Relaxed structures from a DFT study of F at the Σ5 (310)[001] symmetric tilt grain boundary in fcc Cu

They can include metastable forms and reference structures, such as a clean host or a free molecule. Learned potentials proposed many of the starting structures, and made any amorphous part.

A slab (Cu159F), relaxed in r2SCAN with the first 24 atoms held:
160
Lattice="7.1513 5.6536 0 -7.1513 5.6536 0 0 0 35.08" pbc="T T F"
Cu -0.896 1.426 16.55
Cu -4.472 7.081 16.55
Cu -0.896 7.08 16.55
Cu 2.679 7.08 16.55
Cu -2.684 3.153 16.962
Cu 0.891 3.153 16.962
Cu -2.684 8.807 16.962
Cu 0.891 8.807 16.962
Cu 0.891 0.918 18.105
Cu -4.472 4.739 18.09
Cu -0.896 4.739 18.09
Cu 2.679 4.74 18.09
Cu -2.684 6.572 18.105
Cu 0.891 6.572 18.105
Cu 4.467 6.572 18.105
Cu -0.896 10.393 18.09
Cu -2.684 3.146 19.253
Cu 0.891 3.147 19.253
Cu -2.684 8.8 19.253
Cu 0.891 8.8 19.253
Cu -0.896 1.416 19.671
Cu -4.472 7.071 19.671
Cu -0.896 7.07 19.671
Cu 2.679 7.07 19.671
Cu -4.467 4.876 6.491
Cu -0.891 4.875 6.493
Cu 2.685 4.876 6.491
Cu -0.892 10.53 6.49
Cu 0.897 0.876 6.995
Cu -2.679 6.529 6.995
Cu 0.897 6.529 6.995
Cu 4.473 6.529 6.995
Cu -0.891 2.562 7.471
Cu 2.685 2.562 7.471
Cu -0.891 8.216 7.471
Cu 2.684 8.216 7.471
Cu -2.679 4.228 8.007
Cu 0.897 4.228 8.007
Cu 4.472 4.229 8.007
Cu 0.897 9.882 8.006
Cu -4.468 5.983 8.631
Cu -0.892 5.984 8.631
Cu 2.684 5.983 8.631
Cu 6.26 5.983 8.63
Cu 0.896 2.029 9.188
Cu -2.68 7.683 9.188
Cu 0.896 7.683 9.188
Cu 4.471 7.683 9.188
Cu -4.469 3.711 9.746
Cu -0.893 3.711 9.746
Cu 2.684 3.711 9.746
Cu -0.893 9.365 9.746
Cu -6.256 5.394 10.308
Cu -2.681 5.394 10.308
Cu 0.895 5.394 10.308
Cu 4.471 5.394 10.308
Cu -0.892 1.437 10.879
Cu -4.468 7.091 10.88
Cu -0.893 7.091 10.88
Cu 2.683 7.091 10.88
Cu 0.895 3.134 11.45
Cu -2.681 3.134 11.45
Cu -2.681 8.787 11.451
Cu 0.894 8.787 11.451
Cu -4.469 4.828 12.015
Cu -0.893 4.828 12.015
Cu 2.683 4.828 12.014
Cu -0.893 10.482 12.014
Cu 0.895 0.864 12.575
Cu -2.682 6.517 12.576
Cu 0.894 6.517 12.575
Cu 4.47 6.517 12.575
Cu -0.894 2.563 13.14
Cu 2.682 2.563 13.142
Cu -0.894 8.217 13.142
Cu 2.682 8.216 13.142
Cu -2.683 4.262 13.716
Cu 0.893 4.262 13.716
Cu 4.468 4.262 13.716
Cu 0.893 9.916 13.716
Cu -4.472 5.955 14.284
Cu -0.896 5.955 14.282
Cu 2.68 5.955 14.283
Cu 6.255 5.955 14.283
Cu 0.891 1.978 14.823
Cu -2.684 7.631 14.823
Cu 0.892 7.632 14.823
Cu 4.467 7.631 14.823
Cu -4.472 3.718 15.402
Cu -0.897 3.717 15.401
Cu 2.679 3.718 15.402
Cu -0.896 9.371 15.402
Cu -6.26 5.379 16.005
Cu -2.683 5.38 16.004
Cu 0.891 5.379 16.004
Cu 4.468 5.379 16.004
Cu -6.26 5.373 20.2
Cu -2.685 5.372 20.198
Cu 0.894 5.373 20.201
Cu 4.467 5.372 20.203
Cu -4.473 3.712 20.803
Cu -0.896 3.713 20.801
Cu 2.68 3.709 20.808
Cu -0.898 9.365 20.809
Cu 0.894 1.971 21.398
Cu -2.682 7.622 21.393
Cu 0.892 7.622 21.393
Cu 4.467 7.624 21.395
Cu -4.47 5.947 21.932
Cu -0.894 5.944 21.931
Cu 2.682 5.945 21.937
Cu 6.258 5.948 21.93
Cu -2.684 4.258 22.487
Cu 0.895 4.257 22.489
Cu 4.465 4.251 22.499
Cu 0.891 9.909 22.487
Cu -0.895 2.566 23.064
Cu 2.688 2.558 23.076
Cu -0.898 8.209 23.075
Cu 2.677 8.214 23.069
Cu 0.899 0.863 23.642
Cu -2.679 6.511 23.639
Cu 0.886 6.512 23.639
Cu 4.469 6.513 23.636
Cu -4.471 4.823 24.196
Cu -0.899 4.824 24.195
Cu 2.673 4.822 24.206
Cu -0.902 10.479 24.184
Cu -2.685 3.13 24.76
Cu 0.896 3.13 24.761
Cu -2.672 8.77 24.79
Cu 0.881 8.782 24.758
Cu -0.895 1.452 25.321
Cu 2.681 7.091 25.324
Cu -4.452 7.094 25.351
Cu -0.901 7.093 25.365
Cu -6.275 5.406 25.875
Cu -2.675 5.415 25.904
Cu 0.873 5.414 25.907
Cu 4.472 5.411 25.887
Cu -4.471 3.713 26.437
Cu -0.896 3.718 26.446
Cu 2.692 3.706 26.45
Cu -0.899 9.361 26.479
Cu 0.89 1.952 27.05
Cu 0.879 7.652 27.029
Cu 4.472 7.601 27.061
Cu -2.663 7.662 27.113
Cu -4.496 5.938 27.58
Cu 6.263 5.946 27.586
Cu 2.637 5.965 27.595
Cu -0.836 5.901 27.669
Cu 0.894 9.921 28.05
Cu -2.699 4.215 28.074
Cu 0.907 4.23 28.079
Cu 4.434 4.335 28.067
Cu -0.888 2.591 28.578
Cu 2.632 2.604 28.592
Cu 2.672 8.251 28.562
F -1.814 7.065 28.871

A slab (Cu160F), relaxed in r2SCAN with the first 24 atoms held:
161
Lattice="7.1513 5.6536 0 -7.1513 5.6536 0 0 0 35.08" pbc="T T F"
Cu -0.896 1.426 16.55
Cu -4.472 7.081 16.55
Cu -0.896 7.08 16.55
Cu 2.679 7.08 16.55
Cu -2.684 3.153 16.962
Cu 0.891 3.153 16.962
Cu -2.684 8.807 16.962
Cu 0.891 8.807 16.962
Cu 0.891 0.918 18.105
Cu -4.472 4.739 18.09
Cu -0.896 4.739 18.09
Cu 2.679 4.74 18.09
Cu -2.684 6.572 18.105
Cu 0.891 6.572 18.105
Cu 4.467 6.572 18.105
Cu -0.896 10.393 18.09
Cu -2.684 3.146 19.253
Cu 0.891 3.147 19.253
Cu -2.684 8.8 19.253
Cu 0.891 8.8 19.253
Cu -0.896 1.416 19.671
Cu -4.472 7.071 19.671
Cu -0.896 7.07 19.671
Cu 2.679 7.07 19.671
Cu -4.466 4.874 6.495
Cu -0.891 4.875 6.495
Cu 2.686 4.875 6.495
Cu -0.89 10.528 6.495
Cu 0.898 0.874 6.999
Cu -2.678 6.528 6.998
Cu 0.898 6.528 6.998
Cu 4.474 6.528 6.999
Cu -0.89 2.561 7.475
Cu 2.685 2.561 7.475
Cu -0.89 8.215 7.475
Cu 2.686 8.215 7.475
Cu -2.678 4.228 8.01
Cu 0.897 4.228 8.011
Cu 4.473 4.227 8.01
Cu 0.898 9.881 8.01
Cu -4.467 5.982 8.634
Cu -0.891 5.982 8.634
Cu 2.685 5.982 8.634
Cu 6.261 5.982 8.634
Cu 0.896 2.029 9.191
Cu -2.679 7.682 9.191
Cu 0.897 7.682 9.191
Cu 4.472 7.682 9.192
Cu -4.467 3.71 9.749
Cu -0.892 3.711 9.749
Cu 2.684 3.711 9.749
Cu -0.892 9.364 9.749
Cu -6.256 5.393 10.311
Cu -2.68 5.393 10.31
Cu 0.896 5.393 10.311
Cu 4.472 5.393 10.31
Cu -0.892 1.437 10.882
Cu -4.468 7.091 10.882
Cu -0.892 7.09 10.882
Cu 2.684 7.09 10.882
Cu -2.68 3.133 11.453
Cu 0.895 3.133 11.453
Cu -2.681 8.787 11.453
Cu 0.895 8.787 11.452
Cu -4.468 4.828 12.017
Cu -0.893 4.828 12.017
Cu 2.683 4.828 12.017
Cu -0.893 10.481 12.017
Cu 0.895 0.863 12.577
Cu -2.681 6.516 12.577
Cu 0.895 6.516 12.577
Cu 4.47 6.516 12.577
Cu -0.894 2.562 13.144
Cu 2.682 2.562 13.144
Cu -0.894 8.216 13.143
Cu 2.682 8.216 13.143
Cu -2.683 4.261 13.718
Cu 0.893 4.261 13.718
Cu 4.469 4.261 13.718
Cu 0.893 9.915 13.717
Cu -4.471 5.955 14.284
Cu -0.896 5.955 14.284
Cu 2.68 5.955 14.284
Cu 6.255 5.955 14.284
Cu 0.892 1.978 14.824
Cu -2.684 7.631 14.824
Cu 0.892 7.631 14.824
Cu 4.468 7.631 14.824
Cu -4.472 3.717 15.403
Cu -0.896 3.718 15.403
Cu 2.679 3.718 15.403
Cu -0.896 9.371 15.402
Cu -6.259 5.379 16.005
Cu -2.684 5.379 16.006
Cu 0.893 5.379 16.005
Cu 4.468 5.379 16.005
Cu -6.26 5.373 20.201
Cu -2.683 5.373 20.2
Cu 0.891 5.375 20.2
Cu 4.466 5.374 20.2
Cu -4.472 3.713 20.802
Cu -0.897 3.714 20.802
Cu 2.68 3.714 20.801
Cu -0.895 9.367 20.802
Cu 0.893 1.971 21.392
Cu -2.683 7.623 21.393
Cu 0.893 7.622 21.397
Cu 4.469 7.624 21.393
Cu -4.47 5.945 21.933
Cu -0.893 5.947 21.937
Cu 2.681 5.947 21.936
Cu 6.258 5.944 21.931
Cu -2.682 4.257 22.488
Cu 0.895 4.261 22.482
Cu 4.47 4.256 22.488
Cu 0.894 9.908 22.492
Cu -0.893 2.564 23.065
Cu 2.683 2.564 23.065
Cu -0.895 8.214 23.067
Cu 2.684 8.213 23.066
Cu 0.894 0.86 23.635
Cu -2.683 6.516 23.637
Cu 4.471 6.514 23.637
Cu 0.894 6.513 23.655
Cu -4.468 4.817 24.197
Cu -0.894 4.826 24.199
Cu 2.682 4.827 24.199
Cu -0.896 10.471 24.197
Cu 0.894 3.143 24.745
Cu -2.673 3.13 24.765
Cu -2.69 8.785 24.765
Cu 0.894 8.771 24.765
Cu -0.898 1.442 25.321
Cu -4.464 7.096 25.322
Cu -0.912 7.106 25.34
Cu 2.701 7.105 25.34
Cu -6.257 5.392 25.881
Cu -2.683 5.412 25.891
Cu 0.895 5.415 25.911
Cu 4.472 5.413 25.891
Cu -4.458 3.703 26.444
Cu -0.9 9.357 26.445
Cu -0.873 3.711 26.465
Cu 2.665 3.711 26.465
Cu 0.896 1.957 26.969
Cu -2.742 7.625 27.11
Cu 0.897 7.609 27.077
Cu 4.536 7.625 27.111
Cu -4.479 5.932 27.591
Cu 6.271 5.932 27.593
Cu -0.928 5.978 27.585
Cu 2.72 5.977 27.586
Cu -2.66 4.251 28.078
Cu 4.454 4.251 28.078
Cu 0.896 4.391 28.114
Cu 0.897 9.899 28.074
Cu 2.612 2.581 28.649
Cu -0.904 8.265 28.583
Cu 2.697 8.266 28.584
Cu -0.82 2.582 28.65
F 0.898 3.039 29.716

A slab (Cu160F), relaxed in r2SCAN with the first 24 atoms held:
161
Lattice="7.1513 5.6536 0 -7.1513 5.6536 0 0 0 35.08" pbc="T T F"
Cu -0.896 1.426 16.55
Cu -4.472 7.081 16.55
Cu -0.896 7.08 16.55
Cu 2.679 7.08 16.55
Cu -2.684 3.153 16.962
Cu 0.891 3.153 16.962
Cu -2.684 8.807 16.962
Cu 0.891 8.807 16.962
Cu 0.891 0.918 18.105
Cu -4.472 4.739 18.09
Cu -0.896 4.739 18.09
Cu 2.679 4.74 18.09
Cu -2.684 6.572 18.105
Cu 0.891 6.572 18.105
Cu 4.467 6.572 18.105
Cu -0.896 10.393 18.09
Cu -2.684 3.146 19.253
Cu 0.891 3.147 19.253
Cu -2.684 8.8 19.253
Cu 0.891 8.8 19.253
Cu -0.896 1.416 19.671
Cu -4.472 7.071 19.671
Cu -0.896 7.07 19.671
Cu 2.679 7.07 19.671
Cu -4.466 4.874 6.495
Cu -0.89 4.874 6.495
Cu 2.685 4.875 6.495
Cu -0.891 10.528 6.495
Cu 0.898 0.874 6.999
Cu -2.678 6.528 6.998
Cu 0.897 6.528 6.998
Cu 4.473 6.528 6.998
Cu -0.89 2.561 7.475
Cu 2.685 2.561 7.475
Cu -0.891 8.215 7.475
Cu 2.685 8.215 7.475
Cu -2.678 4.227 8.01
Cu 0.897 4.228 8.01
Cu 4.473 4.228 8.011
Cu 0.897 9.881 8.01
Cu -4.467 5.982 8.634
Cu -0.891 5.982 8.634
Cu 2.685 5.982 8.634
Cu 6.26 5.982 8.634
Cu 0.896 2.028 9.192
Cu -2.68 7.682 9.191
Cu 0.896 7.682 9.191
Cu 4.472 7.682 9.191
Cu -4.468 3.71 9.749
Cu -0.892 3.71 9.749
Cu 2.683 3.711 9.749
Cu -0.892 9.364 9.749
Cu -6.256 5.393 10.31
Cu -2.68 5.393 10.311
Cu 0.895 5.393 10.31
Cu 4.471 5.393 10.311
Cu -0.892 1.436 10.882
Cu -4.468 7.091 10.882
Cu -0.892 7.09 10.882
Cu 2.683 7.09 10.882
Cu -2.681 3.133 11.452
Cu 0.895 3.133 11.453
Cu -2.681 8.787 11.453
Cu 0.895 8.787 11.453
Cu -4.469 4.828 12.017
Cu -0.892 4.828 12.017
Cu 2.683 4.828 12.016
Cu -0.893 10.481 12.017
Cu 0.895 0.863 12.577
Cu -2.681 6.516 12.577
Cu 0.894 6.516 12.577
Cu 4.47 6.516 12.577
Cu -0.894 2.563 13.143
Cu 2.682 2.562 13.144
Cu -0.894 8.216 13.143
Cu 2.682 8.216 13.143
Cu -2.683 4.261 13.717
Cu 0.893 4.261 13.718
Cu 4.469 4.261 13.718
Cu 0.893 9.915 13.718
Cu -4.472 5.955 14.284
Cu -0.896 5.954 14.284
Cu 2.679 5.955 14.284
Cu 6.256 5.955 14.283
Cu 0.892 1.978 14.824
Cu -2.684 7.631 14.824
Cu 0.892 7.631 14.824
Cu 4.467 7.631 14.824
Cu -4.472 3.717 15.403
Cu -0.897 3.717 15.403
Cu 2.679 3.718 15.403
Cu -0.896 9.372 15.403
Cu -6.259 5.379 16.005
Cu -2.684 5.379 16.005
Cu 0.892 5.379 16.006
Cu 4.468 5.379 16.005
Cu -6.262 5.374 20.2
Cu -2.685 5.373 20.201
Cu 0.892 5.374 20.2
Cu 4.466 5.375 20.2
Cu -4.472 3.713 20.801
Cu -0.897 3.713 20.802
Cu 2.679 3.714 20.802
Cu -0.896 9.368 20.801
Cu 0.893 1.971 21.393
Cu -2.683 7.625 21.392
Cu 0.891 7.624 21.393
Cu 4.468 7.622 21.397
Cu -4.47 5.945 21.931
Cu -0.895 5.945 21.933
Cu 2.682 5.947 21.937
Cu 6.256 5.948 21.936
Cu -2.683 4.255 22.492
Cu 0.893 4.258 22.488
Cu 4.47 4.261 22.482
Cu 0.893 9.911 22.488
Cu -0.893 2.561 23.066
Cu 2.681 2.565 23.064
Cu -0.894 8.219 23.065
Cu 2.679 8.215 23.067
Cu 0.894 0.862 23.637
Cu -2.683 6.515 23.635
Cu 0.891 6.516 23.637
Cu 4.468 6.514 23.655
Cu -4.473 4.819 24.197
Cu -0.894 4.818 24.197
Cu 2.68 4.827 24.199
Cu -0.895 10.482 24.199
Cu -2.684 8.797 24.745
Cu -2.683 3.118 24.765
Cu 0.9 3.131 24.765
Cu 0.884 8.786 24.765
Cu -0.876 1.453 25.34
Cu -4.475 7.097 25.321
Cu -0.891 7.097 25.322
Cu 2.662 7.107 25.34
Cu -6.257 5.414 25.891
Cu -2.683 5.393 25.881
Cu 0.891 5.414 25.89
Cu 4.469 5.416 25.911
Cu -4.478 3.704 26.445
Cu -0.885 3.704 26.444
Cu 2.7 3.712 26.465
Cu -0.913 9.366 26.465
Cu -2.682 7.611 26.969
Cu 0.957 1.973 27.11
Cu 0.832 7.627 27.11
Cu 4.47 7.61 27.077
Cu -4.458 5.933 27.593
Cu -0.905 5.934 27.592
Cu 2.646 5.979 27.584
Cu 6.293 5.979 27.585
Cu -2.681 4.247 28.074
Cu 0.913 4.253 28.078
Cu 4.469 4.393 28.114
Cu 0.876 9.906 28.077
Cu -0.881 2.614 28.583
Cu 2.752 2.583 28.65
Cu -0.965 8.235 28.648
Cu 2.67 8.267 28.583
F -2.682 8.698 29.714

A slab (Cu160), relaxed in r2SCAN with the first 24 atoms held:
160
Lattice="7.1513 5.6536 0 -7.1513 5.6536 0 0 0 35.08" pbc="T T F"
Cu -0.896 1.426 16.55
Cu -4.472 7.081 16.55
Cu -0.896 7.08 16.55
Cu 2.679 7.08 16.55
Cu -2.684 3.153 16.962
Cu 0.891 3.153 16.962
Cu -2.684 8.807 16.962
Cu 0.891 8.807 16.962
Cu 0.891 0.918 18.105
Cu -4.472 4.739 18.09
Cu -0.896 4.739 18.09
Cu 2.679 4.74 18.09
Cu -2.684 6.572 18.105
Cu 0.891 6.572 18.105
Cu 4.467 6.572 18.105
Cu -0.896 10.393 18.09
Cu -2.684 3.146 19.253
Cu 0.891 3.147 19.253
Cu -2.684 8.8 19.253
Cu 0.891 8.8 19.253
Cu -0.896 1.416 19.671
Cu -4.472 7.071 19.671
Cu -0.896 7.07 19.671
Cu 2.679 7.07 19.671
Cu -4.464 4.875 6.497
Cu -0.889 4.874 6.496
Cu 2.683 4.875 6.496
Cu -0.885 10.529 6.496
Cu 0.901 0.875 7.001
Cu -2.676 6.529 7
Cu 0.898 6.529 7
Cu 4.475 6.526 7
Cu -0.889 2.56 7.475
Cu 2.687 2.562 7.475
Cu -0.889 8.216 7.476
Cu 2.688 8.214 7.474
Cu -2.676 4.227 8.011
Cu 0.897 4.228 8.012
Cu 4.475 4.228 8.008
Cu 0.901 9.881 8.012
Cu -4.464 5.984 8.635
Cu -0.89 5.983 8.634
Cu 2.686 5.983 8.634
Cu 6.263 5.982 8.634
Cu 0.898 2.029 9.192
Cu -2.678 7.684 9.191
Cu 0.898 7.682 9.192
Cu 4.474 7.681 9.192
Cu -4.466 3.711 9.749
Cu -0.891 3.711 9.749
Cu 2.685 3.711 9.748
Cu -0.891 9.365 9.749
Cu -6.254 5.394 10.311
Cu -2.679 5.394 10.311
Cu 0.897 5.394 10.311
Cu 4.473 5.393 10.31
Cu -0.891 1.437 10.883
Cu -4.466 7.091 10.883
Cu -0.891 7.091 10.883
Cu 2.685 7.09 10.883
Cu -2.68 3.133 11.453
Cu 0.896 3.133 11.453
Cu -2.679 8.787 11.453
Cu 0.897 8.787 11.453
Cu -4.467 4.828 12.017
Cu -0.892 4.828 12.017
Cu 2.684 4.828 12.016
Cu -0.891 10.481 12.016
Cu 0.895 0.863 12.578
Cu -2.68 6.517 12.578
Cu 0.896 6.516 12.578
Cu 4.471 6.516 12.577
Cu -0.893 2.562 13.144
Cu 2.683 2.563 13.144
Cu -0.893 8.216 13.144
Cu 2.683 8.216 13.144
Cu -2.682 4.261 13.718
Cu 0.894 4.261 13.718
Cu 4.469 4.261 13.717
Cu 0.894 9.915 13.717
Cu -4.471 5.955 14.284
Cu -0.895 5.955 14.284
Cu 2.681 5.954 14.284
Cu 6.256 5.954 14.284
Cu 0.892 1.977 14.824
Cu -2.683 7.631 14.824
Cu 0.892 7.631 14.824
Cu 4.468 7.631 14.824
Cu -4.472 3.718 15.403
Cu -0.896 3.718 15.403
Cu 2.68 3.718 15.403
Cu -0.896 9.371 15.403
Cu -6.259 5.379 16.005
Cu -2.683 5.38 16.005
Cu 0.892 5.379 16.005
Cu 4.468 5.379 16.005
Cu -6.26 5.373 20.2
Cu -2.685 5.373 20.199
Cu 0.891 5.373 20.2
Cu 4.467 5.373 20.199
Cu -4.472 3.713 20.801
Cu -0.897 3.713 20.802
Cu 2.679 3.712 20.801
Cu -0.897 9.366 20.801
Cu 0.892 1.97 21.393
Cu -2.683 7.623 21.393
Cu 0.892 7.623 21.393
Cu 4.468 7.623 21.393
Cu -4.47 5.944 21.932
Cu -0.894 5.944 21.932
Cu 2.681 5.944 21.932
Cu 6.257 5.944 21.931
Cu -2.682 4.255 22.487
Cu 0.893 4.255 22.488
Cu 4.469 4.255 22.488
Cu 0.894 9.909 22.488
Cu -0.894 2.559 23.066
Cu 2.682 2.559 23.066
Cu -0.894 8.213 23.067
Cu 2.682 8.213 23.066
Cu 0.893 0.859 23.636
Cu -2.682 6.513 23.637
Cu 0.893 6.513 23.637
Cu 4.469 6.513 23.637
Cu -4.471 4.821 24.195
Cu -0.895 4.821 24.196
Cu 2.681 4.821 24.196
Cu -0.895 10.475 24.195
Cu -2.683 3.126 24.762
Cu 0.893 3.126 24.762
Cu -2.683 8.78 24.762
Cu 0.893 8.78 24.762
Cu -0.894 1.44 25.332
Cu -4.47 7.094 25.332
Cu -0.894 7.094 25.332
Cu 2.681 7.094 25.332
Cu -6.258 5.411 25.892
Cu -2.682 5.411 25.892
Cu 0.893 5.411 25.892
Cu 4.469 5.411 25.892
Cu -4.469 3.712 26.442
Cu -0.893 3.712 26.442
Cu 2.683 3.712 26.442
Cu -0.893 9.366 26.442
Cu 0.896 1.957 27.067
Cu -2.68 7.611 27.067
Cu 0.896 7.611 27.067
Cu 4.471 7.611 27.067
Cu -4.468 5.944 27.606
Cu -0.893 5.944 27.607
Cu 2.683 5.944 27.606
Cu 6.258 5.944 27.606
Cu -2.68 4.256 28.079
Cu 0.896 4.255 28.079
Cu 4.471 4.256 28.079
Cu 0.896 9.91 28.079
Cu -0.892 2.603 28.58
Cu 2.683 2.603 28.581
Cu -0.892 8.257 28.58
Cu 2.683 8.256 28.58
